Relaxed surfaces of TiSi2 (Cmcm)

Miller indices refer to the conventional cell with roughly a = 3.5 Å, b = 13.5 Å, c = 3.6 Å. A slab's termination, or an adsorbate's site, needn't be the most stable one. Unless it was free, the lattice is the bulk crystal's, which may come from another functional.

A (010) slab with H added as an adsorbate (1 H, 32 Si and 16 Ti atoms), relaxed in RPBE with the first 24 atoms held:
49
Lattice="0 7.1979 0 -7.1379 -3.599 0 0 0 26.7637" pbc="T T F"
Si -3.569 0.9 6.233
Si 0 0.9 6.233
Si -3.569 4.499 6.233
Si 0 4.499 6.233
Ti -5.353 -0.9 6.727
Ti -1.784 -0.9 6.727
Ti -5.353 2.699 6.727
Ti -1.784 2.699 6.727
Si -5.353 -2.699 8.712
Si -3.569 -0.9 8.715
Si -5.353 0.9 8.712
Si -1.784 0.9 8.712
Si -3.569 2.699 8.715
Si 0 2.699 8.715
Si -1.784 4.499 8.712
Si 0 6.298 8.715
Ti -3.569 0.9 10.73
Ti 0 0.9 10.73
Ti -3.569 4.499 10.73
Ti 0 4.499 10.73
Si -5.353 -0.9 11.324
Si -1.784 -0.9 11.324
Si -5.353 2.699 11.324
Si -1.784 2.699 11.324
Si -5.353 0.902 12.944
Si -1.785 0.897 12.944
Si -5.353 4.496 12.944
Si -1.785 4.501 12.944
Ti -3.576 -0.9 13.524
Ti -3.562 2.699 13.524
Ti 0 2.699 13.517
Ti 0 6.298 13.532
Si -5.356 -0.9 15.563
Si -1.791 -0.9 15.556
Si -3.569 0.9 15.55
Si 0 0.897 15.566
Si -5.347 2.699 15.556
Si -1.782 2.699 15.563
Si -3.569 4.499 15.55
Si 0 4.502 15.566
Ti -5.358 -2.698 17.538
Ti -5.358 0.898 17.538
Ti -1.78 0.901 17.538
Ti -1.78 4.497 17.538
Si -3.581 -0.9 17.987
Si -3.557 2.699 17.987
Si 0 6.298 17.998
Si 0 2.699 18.574
H 0 2.699 20.097

A (010) slab with H added as an adsorbate (1 H, 32 Si and 16 Ti atoms), relaxed in RPBE with the first 24 atoms held:
49
Lattice="0 7.1979 0 -7.1379 -3.599 0 0 0 26.7637" pbc="T T F"
Si -3.569 0.9 6.233
Si 0 0.9 6.233
Si -3.569 4.499 6.233
Si 0 4.499 6.233
Ti -5.353 -0.9 6.727
Ti -1.784 -0.9 6.727
Ti -5.353 2.699 6.727
Ti -1.784 2.699 6.727
Si -5.353 -2.699 8.712
Si -3.569 -0.9 8.715
Si -5.353 0.9 8.712
Si -1.784 0.9 8.712
Si -3.569 2.699 8.715
Si 0 2.699 8.715
Si -1.784 4.499 8.712
Si 0 6.298 8.715
Ti -3.569 0.9 10.73
Ti 0 0.9 10.73
Ti -3.569 4.499 10.73
Ti 0 4.499 10.73
Si -5.353 -0.9 11.324
Si -1.784 -0.9 11.324
Si -5.353 2.699 11.324
Si -1.784 2.699 11.324
Si -5.354 -2.7 12.937
Si -5.353 0.902 12.945
Si -1.788 0.9 12.945
Si -1.785 4.502 12.943
Ti -3.576 -0.906 13.528
Ti -7.137 2.702 13.533
Ti -3.565 2.705 13.527
Ti -0.001 2.7 13.526
Si -3.571 0.897 15.545
Si -5.361 -0.897 15.564
Si -1.79 -0.902 15.551
Si 0 0.901 15.56
Si -5.348 2.698 15.565
Si -1.785 2.704 15.557
Si -3.566 4.5 15.561
Si -0.007 4.505 15.564
Ti -5.362 0.922 17.518
Ti -1.816 0.913 17.506
Ti -5.392 -2.656 17.59
Ti -1.785 4.495 17.566
Si -3.565 -0.879 17.977
Si -3.602 2.736 17.992
Si -0.036 6.309 17.975
Si -7.102 -0.947 18.299
H -6.207 -1.83 19.327

A (010) slab (32 Si and 16 Ti atoms), relaxed in RPBE with the first 24 atoms held:
48
Lattice="0 7.1979 0 -7.1379 -3.599 0 0 0 26.7637" pbc="T T F"
Si -3.569 0.9 6.233
Si 0 0.9 6.233
Si -3.569 4.499 6.233
Si 0 4.499 6.233
Ti -5.353 -0.9 6.727
Ti -1.784 -0.9 6.727
Ti -5.353 2.699 6.727
Ti -1.784 2.699 6.727
Si -5.353 -2.699 8.712
Si -3.569 -0.9 8.715
Si -5.353 0.9 8.712
Si -1.784 0.9 8.712
Si -3.569 2.699 8.715
Si 0 2.699 8.715
Si -1.784 4.499 8.712
Si 0 6.298 8.715
Ti -3.569 0.9 10.73
Ti 0 0.9 10.73
Ti -3.569 4.499 10.73
Ti 0 4.499 10.73
Si -5.353 -0.9 11.324
Si -1.784 -0.9 11.324
Si -5.353 2.699 11.324
Si -1.784 2.699 11.324
Si -5.353 -2.699 12.938
Si -5.353 0.9 12.938
Si -1.784 0.9 12.938
Si -1.784 4.498 12.938
Ti -3.569 -0.9 13.536
Ti -3.569 2.699 13.536
Ti 0 2.699 13.535
Ti 0 6.298 13.535
Si -5.354 -0.9 15.553
Si -1.784 -0.9 15.553
Si -3.569 0.9 15.555
Si 0 0.899 15.556
Si -5.353 2.699 15.553
Si -1.784 2.699 15.553
Si -3.569 4.499 15.555
Si 0 4.499 15.556
Ti -5.353 -2.699 17.543
Ti -5.353 0.899 17.543
Ti -1.784 0.9 17.543
Ti -1.784 4.498 17.543
Si -3.569 -0.9 18.015
Si -3.569 2.699 18.015
Si 0 2.699 18.017
Si 0 6.298 18.016

A (010) slab with N added as an adsorbate (1 N, 32 Si and 16 Ti atoms), relaxed in RPBE with the first 24 atoms held:
49
Lattice="0 7.1979 0 -7.1379 -3.599 0 0 0 26.7637" pbc="T T F"
Si -3.569 0.9 6.233
Si 0 0.9 6.233
Si -3.569 4.499 6.233
Si 0 4.499 6.233
Ti -5.353 -0.9 6.727
Ti -1.784 -0.9 6.727
Ti -5.353 2.699 6.727
Ti -1.784 2.699 6.727
Si -5.353 -2.699 8.712
Si -3.569 -0.9 8.715
Si -5.353 0.9 8.712
Si -1.784 0.9 8.712
Si -3.569 2.699 8.715
Si 0 2.699 8.715
Si -1.784 4.499 8.712
Si 0 6.298 8.715
Ti -3.569 0.9 10.73
Ti 0 0.9 10.73
Ti -3.569 4.499 10.73
Ti 0 4.499 10.73
Si -5.353 -0.9 11.324
Si -1.784 -0.9 11.324
Si -5.353 2.699 11.324
Si -1.784 2.699 11.324
Si -5.353 -2.696 12.947
Si -5.353 0.897 12.947
Si -1.784 0.9 12.945
Si -1.784 4.499 12.945
Ti -3.554 -0.9 13.527
Ti -3.564 2.699 13.529
Ti -0.015 2.699 13.527
Ti -0.005 6.298 13.529
Si -5.353 -0.9 15.523
Si -5.353 2.699 15.537
Si -3.562 0.891 15.566
Si -0.006 0.908 15.566
Si -1.791 2.699 15.578
Si -3.562 4.507 15.566
Si -0.006 4.49 15.566
Si -1.778 6.298 15.578
Ti -5.353 -2.678 17.506
Ti -5.353 0.878 17.506
Ti -1.784 0.9 17.581
Ti -1.784 4.499 17.581
Si -3.563 -0.9 17.996
Si -0.006 2.699 17.996
Si -7.058 2.699 18.364
Si -3.649 2.699 18.364
N -5.353 2.699 18.844

A (010) slab with OH added as an adsorbate (1 H, 1 O, 32 Si and 16 Ti atoms), relaxed in RPBE with the first 24 atoms held:
50
Lattice="0 7.1979 0 -7.1379 -3.599 0 0 0 26.7637" pbc="T T F"
Si -3.569 0.9 6.233
Si 0 0.9 6.233
Si -3.569 4.499 6.233
Si 0 4.499 6.233
Ti -5.353 -0.9 6.727
Ti -1.784 -0.9 6.727
Ti -5.353 2.699 6.727
Ti -1.784 2.699 6.727
Si -5.353 -2.699 8.712
Si -3.569 -0.9 8.715
Si -5.353 0.9 8.712
Si -1.784 0.9 8.712
Si -3.569 2.699 8.715
Si 0 2.699 8.715
Si -1.784 4.499 8.712
Si 0 6.298 8.715
Ti -3.569 0.9 10.73
Ti 0 0.9 10.73
Ti -3.569 4.499 10.73
Ti 0 4.499 10.73
Si -5.353 -0.9 11.324
Si -1.784 -0.9 11.324
Si -5.353 2.699 11.324
Si -1.784 2.699 11.324
Si -5.352 -2.697 12.943
Si -5.352 0.898 12.943
Si -1.785 0.901 12.943
Si -1.785 4.497 12.943
Ti -3.562 -0.9 13.526
Ti -3.574 2.699 13.526
Ti 0 2.699 13.532
Ti 0.001 6.298 13.517
Si -3.567 0.9 15.55
Si -7.137 -2.699 15.563
Si -5.349 -0.899 15.554
Si -7.137 0.9 15.566
Si -5.357 2.699 15.565
Si -1.787 2.7 15.554
Si -3.569 4.499 15.55
Si -1.779 6.298 15.565
Ti -5.357 -2.694 17.537
Ti -5.355 0.896 17.535
Ti -1.778 0.903 17.537
Ti -1.78 4.494 17.536
Si -7.136 -0.898 18.002
Si -3.55 -0.9 17.98
Si -3.586 2.698 17.981
Si -7.135 2.703 18.536
O -7.133 2.818 20.238
H -7.086 1.977 20.719
